Relaxed surfaces of Mn3FeIr2 (Imma)

Miller indices refer to the conventional cell with roughly a = 3.8 Å, b = 3.7 Å, c = 23.1 Å. A slab's termination, or an adsorbate's site, needn't be the most stable one. Unless it was free, the lattice is the bulk crystal's, which may come from another functional.

A (116) slab (10 Fe, 20 Ir and 30 Mn atoms), relaxed in r2SCAN:
60
Lattice="5.2858 0 0 0.1082 13.9775 0 0 0 23.099" pbc="T T F"
Mn 3.429 1.094 6.986
Mn 2.105 3.414 7.136
Mn 3.507 5.687 7.124
Mn 2.199 8.058 7.059
Mn 0.88 10.426 7.127
Mn 4.795 12.676 7.118
Fe 4.85 8.106 7.151
Ir 3.477 10.311 7.232
Fe 0.772 1.071 7.267
Ir 4.822 3.329 7.265
Ir 0.802 5.804 7.319
Ir 2.179 12.777 7.285
Ir 2.043 1.782 9.305
Ir 0.799 8.742 9.273
Fe 3.456 13.525 9.343
Mn 4.665 1.868 9.373
Mn 0.743 4.165 9.397
Ir 3.365 4.252 9.427
Fe 2.104 6.498 9.36
Mn 4.725 6.521 9.399
Mn 3.435 8.856 9.369
Mn 2.134 11.143 9.357
Ir 4.789 11.22 9.404
Mn 0.794 13.478 9.361
Mn 2.013 0.339 11.546
Ir 4.642 0.288 11.505
Ir 3.382 7.269 11.515
Mn 4.735 9.621 11.515
Fe 0.795 11.992 11.536
Mn 3.443 11.965 11.519
Ir 0.716 2.709 11.594
Mn 3.345 2.659 11.553
Mn 2.023 5.01 11.58
Fe 4.671 4.983 11.563
Mn 0.731 7.355 11.584
Ir 2.084 9.706 11.584
Mn 0.693 1.129 13.726
Mn 4.673 3.497 13.738
Ir 0.677 5.755 13.695
Mn 3.332 5.832 13.742
Mn 2.031 8.12 13.73
Mn 0.741 10.454 13.7
Fe 3.363 10.477 13.739
Ir 2.101 12.724 13.672
Mn 4.723 12.81 13.702
Ir 3.315 1.216 13.794
Fe 2.011 3.45 13.756
Ir 4.666 8.233 13.826
Fe 4.586 1.927 15.832
Ir 3.287 4.199 15.814
Ir 4.664 11.171 15.78
Ir 0.644 13.647 15.834
Ir 1.99 6.664 15.867
Fe 0.616 8.869 15.947
Mn 0.671 4.3 15.981
Mn 4.586 6.55 15.972
Mn 3.267 8.917 16.042
Mn 1.959 11.288 15.975
Mn 3.361 13.561 15.964
Mn 1.929 1.904 16.113

A (001) slab (2 Fe, 4 Ir and 6 Mn atoms), relaxed in r2SCAN:
12
Lattice="3.7121 0 0 0 3.7631 0 0 0 23.9309" pbc="T T F"
Mn 0 2.822 7.014
Ir 1.856 0.941 7.321
Fe 0 0.941 9.057
Mn 1.856 2.822 9.085
Ir 1.856 0.941 10.924
Mn 0 2.822 11.044
Mn 1.856 2.822 12.887
Ir 0 0.941 13.008
Mn 0 2.822 14.846
Fe 1.856 0.941 14.873
Ir 0 0.941 16.608
Mn 1.856 2.822 16.917

A (114) slab (10 Fe, 20 Ir and 30 Mn atoms, net moment 0.3 μB), relaxed in r2SCAN with the first 24 atoms held:
60
Lattice="5.2858 0 0 -2.5708 12.667 0 0 0 25.9413" pbc="T T F"
Mn -0.562 9.114 10.756
Ir 2.081 9.194 10.793
Ir 3.385 6.781 11.14
Mn 0.742 6.861 11.176
Fe -0.598 4.526 11.558
Mn 2.045 4.566 11.576
Mn 3.349 2.242 11.963
Ir 0.706 2.3 11.99
Ir 2.081 12.572 12.344
Mn -0.562 12.63 12.371
Fe -1.901 10.346 12.776
Mn 0.742 10.306 12.758
Mn 2.045 8.011 13.158
Ir -0.598 8.091 13.195
Ir 0.706 5.679 13.541
Mn 3.349 5.759 13.578
Fe 2.009 3.424 13.96
Mn -0.634 3.464 13.978
Mn 0.67 1.139 14.365
Ir 3.313 1.197 14.392
Ir -0.598 11.47 14.746
Mn 2.045 11.528 14.773
Fe 0.706 9.243 15.178
Mn 3.349 9.203 15.159
Mn 3.511 4.445 7.122
Ir 0.843 4.441 7.344
Mn 2.133 2.162 7.501
Ir 4.838 2.107 7.644
Mn 0.868 12.549 7.758
Fe -1.795 12.574 8.043
Mn 2.118 10.233 8.302
Ir -0.5 10.354 8.448
Mn 3.461 8.007 8.695
Ir 0.781 7.931 8.807
Mn -0.53 5.739 9.103
Fe 2.109 5.731 9.064
Mn 0.762 3.364 9.589
Ir 3.385 3.472 9.582
Ir 2.048 0.989 9.921
Mn 4.664 1.078 9.973
Fe 0.768 11.461 10.342
Mn -1.891 11.407 10.37
Mn -0.646 6.908 15.566
Ir 1.994 7.029 15.648
Ir 3.286 4.568 15.928
Mn 0.652 4.65 15.969
Fe 4.597 2.284 16.38
Mn 1.979 2.356 16.355
Mn 0.671 12.646 16.785
Ir 0.586 0.033 16.875
Ir 2.011 10.282 17.081
Mn -0.685 10.418 17.268
Fe 3.228 8.036 17.635
Mn 0.595 8.089 17.69
Ir -0.702 5.867 17.924
Mn 1.89 5.755 18.038
Ir 0.548 3.439 18.296
Mn 3.257 3.565 18.439
Fe 1.852 1.319 18.577
Mn 4.536 1.167 18.851

A (112) slab (8 Fe, 16 Ir and 24 Mn atoms), relaxed in r2SCAN:
48
Lattice="5.2858 0 0 0.0361 11.8111 0 0 0 24.6331" pbc="T T F"
Mn 3.417 9.206 7.063
Fe 0.815 9.11 7.364
Mn 0.739 1.067 7.934
Mn 4.687 6.948 7.95
Ir 2.102 7.099 8.089
Ir 3.379 1.103 8.19
Mn 0.746 4.871 8.8
Ir 2.076 10.686 8.793
Ir 3.348 4.814 8.929
Mn 4.721 10.749 8.884
Mn 2.028 2.72 9.628
Fe 4.661 2.712 9.6
Mn 0.666 8.534 9.749
Fe 3.331 8.601 9.721
Mn 3.304 0.498 10.605
Ir 0.653 0.607 10.58
Mn 1.989 6.367 10.62
Ir 4.636 6.474 10.622
Ir 0.649 4.141 11.398
Mn 1.962 10.166 11.447
Mn 3.289 4.251 11.459
Ir 4.614 10.073 11.456
Fe 1.936 2.063 12.3
Mn 4.58 2.08 12.308
Fe 0.635 7.974 12.334
Mn 3.277 7.958 12.325
Mn 4.568 5.785 13.173
Ir 1.923 5.896 13.235
Mn 0.645 11.683 13.187
Ir 3.279 11.775 13.178
Ir 3.221 3.563 14.011
Mn 0.583 3.671 14.012
Mn 4.552 9.539 14.029
Ir 1.918 9.429 14.053
Fe 4.525 1.437 14.912
Mn 1.904 1.503 14.884
Mn 0.542 7.317 15.005
Fe 3.195 7.325 15.033
Ir 4.508 5.224 15.704
Mn 3.171 11.1 15.75
Mn 1.824 5.166 15.833
Ir 0.53 11.163 15.841
Ir 4.476 8.933 16.443
Ir 0.468 2.939 16.544
Mn 3.169 3.09 16.683
Mn 1.831 8.97 16.7
Fe 1.755 0.928 17.27
Mn 4.439 0.831 17.57
